Relaxed surfaces of Nd2MgNi2 (P4/mbm)

Miller indices refer to the conventional cell with roughly a = 7.5 Å, c = 3.8 Å. A slab's termination, or an adsorbate's site, needn't be the most stable one. Unless it was free, the lattice is the bulk crystal's, which may come from another functional.

A (001) slab (6 Mg, 12 Nd and 12 Ni atoms), relaxed in r2SCAN with the first 14 atoms held:
30
Lattice="7.5057 0 0 0 7.5057 0 0 0 25.1431" pbc="T T F"
Nd 2.439 1.314 6.68
Nd 6.192 2.439 6.68
Nd 1.314 5.067 6.68
Nd 5.067 6.192 6.68
Ni 4.669 0.916 8.313
Ni 0.916 2.837 8.313
Ni 6.59 4.669 8.313
Ni 2.837 6.59 8.313
Mg 0 0 8.491
Mg 3.753 3.753 8.491
Nd 2.434 1.319 10.359
Nd 6.187 2.434 10.359
Nd 1.319 5.072 10.359
Nd 5.072 6.187 10.359
Ni 4.615 0.863 12.22
Ni 0.863 2.89 12.22
Ni 6.643 4.615 12.22
Ni 2.89 6.643 12.22
Mg 0 0 12.274
Mg 3.753 3.753 12.274
Nd 2.425 1.328 14.278
Nd 6.178 2.425 14.278
Nd 1.328 5.08 14.278
Nd 5.08 6.178 14.278
Ni 4.606 0.853 15.995
Ni 0.853 2.9 15.995
Ni 6.653 4.606 15.995
Ni 2.9 6.653 15.995
Mg 0 0 16.269
Mg 3.753 3.753 16.269

A (001) slab with CO2H added as an adsorbate (1 C, 1 H, 6 Mg, 12 Nd, 12 Ni and 2 O atoms), relaxed in r2SCAN with the first 16 atoms held:
34
Lattice="7.5057 0 0 0 7.5057 0 0 0 25.1431" pbc="T T F"
Mg 0 0 6.344
Mg 3.753 3.753 6.344
Ni 4.606 0.853 6.624
Ni 0.853 2.9 6.624
Ni 6.653 4.606 6.624
Ni 2.9 6.653 6.624
Nd 2.425 1.327 8.34
Nd 6.178 2.425 8.34
Nd 1.327 5.08 8.34
Nd 5.08 6.178 8.34
Mg 0 0 10.359
Ni 4.625 0.872 10.359
Ni 0.872 2.881 10.359
Mg 3.753 3.753 10.359
Ni 6.634 4.625 10.359
Ni 2.881 6.634 10.359
Nd 6.198 2.423 12.243
Nd 1.304 5.08 12.236
Nd 2.437 1.296 12.253
Nd 5.067 6.213 12.274
Ni 0.915 2.937 14.175
Mg 3.746 3.76 14.166
Ni 6.574 4.559 14.189
Mg 0.001 7.503 14.189
Ni 4.608 0.911 14.288
Ni 2.845 6.624 14.309
Nd 2.282 1.348 15.971
Nd 6.208 2.33 16.037
Nd 1.235 5.157 15.977
Nd 5.174 6.197 16.026
C 7.452 0.013 16.496
O 6.377 0.314 17.288
O 1.135 7.184 17.504
H 0.729 7.307 18.373

A (001) slab with CO2H added as an adsorbate (1 C, 1 H, 6 Mg, 12 Nd, 12 Ni and 2 O atoms), relaxed in r2SCAN with the first 14 atoms held:
34
Lattice="7.5057 0 0 0 7.5057 0 0 0 25.1431" pbc="T T F"
Nd 2.439 1.314 6.68
Nd 6.192 2.439 6.68
Nd 1.314 5.067 6.68
Nd 5.067 6.192 6.68
Ni 4.669 0.916 8.313
Ni 0.916 2.837 8.313
Ni 6.59 4.669 8.313
Ni 2.837 6.59 8.313
Mg 0 0 8.491
Mg 3.753 3.753 8.491
Nd 2.434 1.319 10.359
Nd 6.187 2.434 10.359
Nd 1.319 5.072 10.359
Nd 5.072 6.187 10.359
Ni 0.853 2.984 12.244
Ni 4.644 0.796 12.258
Mg 3.734 3.816 12.271
Ni 6.64 4.646 12.294
Ni 2.896 6.607 12.29
Mg 7.465 7.459 12.272
Nd 2.393 1.415 14.073
Nd 6.167 2.434 14.225
Nd 1.326 5.14 14.403
Nd 5.048 6.114 14.366
Ni 0.85 2.756 16.033
Ni 6.721 4.513 16.016
O 3.192 5.661 16.011
Ni 4.56 0.726 16.063
Mg 7.27 0.212 16.369
Mg 3.588 3.562 16.39
Ni 2.313 0.941 16.567
C 3.291 6.797 16.737
O 3.597 6.398 18.024
H 3.679 7.199 18.558

A (001) slab with CO2H added as an adsorbate (1 C, 1 H, 6 Mg, 12 Nd, 12 Ni and 2 O atoms), relaxed in r2SCAN with the first 14 atoms held:
34
Lattice="7.5057 0 0 0 7.5057 0 0 0 25.1431" pbc="T T F"
Nd 2.439 1.314 6.68
Nd 6.192 2.439 6.68
Nd 1.314 5.067 6.68
Nd 5.067 6.192 6.68
Ni 4.669 0.916 8.313
Ni 0.916 2.837 8.313
Ni 6.59 4.669 8.313
Ni 2.837 6.59 8.313
Mg 0 0 8.491
Mg 3.753 3.753 8.491
Nd 2.434 1.319 10.359
Nd 6.187 2.434 10.359
Nd 1.319 5.072 10.359
Nd 5.072 6.187 10.359
Ni 4.633 0.748 12.267
Ni 0.888 3.042 12.281
Mg 3.701 3.842 12.272
Mg 7.47 7.414 12.292
Ni 6.684 4.696 12.371
Ni 2.886 6.572 12.381
Nd 2.375 1.409 14.073
Nd 6.131 2.418 14.087
Nd 5.021 6.158 14.342
Nd 1.4 5.138 14.461
Ni 0.875 2.718 16.047
O 3.315 5.657 16.048
Ni 4.63 0.859 16.175
Mg 7.298 0.365 16.406
Mg 3.572 3.521 16.479
Ni 2.348 0.886 16.57
Ni 6.098 2.623 16.639
C 3.448 6.824 16.747
O 3.72 6.448 18.052
H 3.86 7.258 18.56

A (001) slab with CO2H added as an adsorbate (1 C, 1 H, 6 Mg, 12 Nd, 12 Ni and 2 O atoms), relaxed in r2SCAN with the first 14 atoms held:
34
Lattice="7.5057 0 0 0 7.5057 0 0 0 25.1431" pbc="T T F"
Nd 2.439 1.314 6.68
Nd 6.192 2.439 6.68
Nd 1.314 5.067 6.68
Nd 5.067 6.192 6.68
Ni 4.669 0.916 8.313
Ni 0.916 2.837 8.313
Ni 6.59 4.669 8.313
Ni 2.837 6.59 8.313
Mg 0 0 8.491
Mg 3.753 3.753 8.491
Nd 2.434 1.319 10.359
Nd 6.187 2.434 10.359
Nd 1.319 5.072 10.359
Nd 5.072 6.187 10.359
Mg 0.032 0.038 12.268
Ni 4.568 0.919 12.261
Ni 0.885 2.904 12.337
Mg 3.739 3.695 12.304
Ni 6.664 4.575 12.268
Ni 2.843 6.707 12.253
Nd 5.086 6.186 14.121
Nd 1.355 5.169 14.226
Nd 2.407 1.303 14.333
Nd 6.204 2.396 14.333
Ni 4.592 0.842 15.97
Ni 2.93 6.58 15.998
O 0.554 1.98 16.069
Ni 6.722 4.548 16.161
C 0.502 3.256 16.354
Mg 4.023 3.78 16.41
Mg 7.498 7.386 16.37
Ni 5.164 6.152 16.708
O 1.666 3.616 17.061
H 1.583 4.585 17.225

A (001) slab (6 Mg, 12 Nd and 12 Ni atoms), relaxed in r2SCAN with the first 14 atoms held:
30
Lattice="7.5057 0 0 0 7.5057 0 0 0 25.1431" pbc="T T F"
Nd 2.439 1.314 6.68
Nd 6.192 2.439 6.68
Nd 1.314 5.067 6.68
Nd 5.067 6.192 6.68
Ni 4.669 0.916 8.313
Ni 0.916 2.837 8.313
Ni 6.59 4.669 8.313
Ni 2.837 6.59 8.313
Mg 0 0 8.491
Mg 3.753 3.753 8.491
Nd 2.434 1.319 10.359
Nd 6.187 2.434 10.359
Nd 1.319 5.072 10.359
Nd 5.072 6.187 10.359
Ni 0.862 2.968 12.246
Ni 4.639 0.796 12.25
Mg 3.726 3.798 12.28
Ni 6.658 4.678 12.316
Ni 2.914 6.569 12.322
Mg 7.458 7.464 12.265
Nd 2.386 1.346 14.1
Nd 6.158 2.434 14.224
Nd 1.281 5.082 14.327
Nd 5.12 6.138 14.323
Ni 4.622 0.88 15.923
Ni 0.904 2.844 16.032
Ni 6.633 4.44 16.054
Mg 7.347 0.259 16.384
Mg 3.777 3.37 16.364
Ni 2.378 1.159 16.64

A (001) slab with CO2H added as an adsorbate (1 C, 1 H, 6 Mg, 12 Nd, 12 Ni and 2 O atoms), relaxed in r2SCAN with the first 16 atoms held:
34
Lattice="7.5057 0 0 0 7.5057 0 0 0 25.1431" pbc="T T F"
Mg 0 0 6.344
Mg 3.753 3.753 6.344
Ni 4.606 0.853 6.624
Ni 0.853 2.9 6.624
Ni 6.653 4.606 6.624
Ni 2.9 6.653 6.624
Nd 2.425 1.327 8.34
Nd 6.178 2.425 8.34
Nd 1.327 5.08 8.34
Nd 5.08 6.178 8.34
Mg 0 0 10.359
Ni 4.625 0.872 10.359
Ni 0.872 2.881 10.359
Mg 3.753 3.753 10.359
Ni 6.634 4.625 10.359
Ni 2.881 6.634 10.359
Nd 2.444 1.323 12.245
Nd 6.184 2.441 12.241
Nd 1.316 5.065 12.237
Nd 5.056 6.182 12.252
Mg 7.5 7.498 13.972
Ni 4.657 0.796 14.248
Mg 3.751 3.771 14.221
Ni 6.556 4.549 14.248
Ni 0.887 2.916 14.252
Ni 2.761 6.722 14.333
Nd 2.267 1.363 16.038
Nd 1.218 5.154 16.01
Nd 6.177 2.228 16.062
Nd 5.164 6.224 16.091
O 0.338 1.052 17.26
O 7.199 6.332 17.29
C 6.852 0.137 17.625
H 6.676 0.203 18.708

A (001) slab with CO2H added as an adsorbate (1 C, 1 H, 6 Mg, 12 Nd, 12 Ni and 2 O atoms), relaxed in r2SCAN with the first 16 atoms held:
34
Lattice="7.5057 0 0 0 7.5057 0 0 0 25.1431" pbc="T T F"
Mg 0 0 6.344
Mg 3.753 3.753 6.344
Ni 4.606 0.853 6.624
Ni 0.853 2.9 6.624
Ni 6.653 4.606 6.624
Ni 2.9 6.653 6.624
Nd 2.425 1.327 8.34
Nd 6.178 2.425 8.34
Nd 1.327 5.08 8.34
Nd 5.08 6.178 8.34
Mg 0 0 10.359
Ni 4.625 0.872 10.359
Ni 0.872 2.881 10.359
Mg 3.753 3.753 10.359
Ni 6.634 4.625 10.359
Ni 2.881 6.634 10.359
Nd 5.08 6.195 12.233
Nd 2.44 1.303 12.268
Nd 6.204 2.432 12.252
Nd 1.294 5.068 12.26
Mg 0.011 0.036 14.127
Ni 4.671 0.869 14.224
Mg 3.765 3.736 14.168
Ni 2.885 6.624 14.236
Ni 0.956 2.92 14.295
Ni 6.611 4.554 14.271
Nd 5.136 6.125 15.916
Nd 1.307 5.358 15.993
Nd 2.51 1.383 16.112
Nd 6.405 2.289 16.075
O 7.138 7.296 16.283
C 0.635 0.074 17.309
O 0.631 1.434 17.531
H 0.35 7.028 18.227
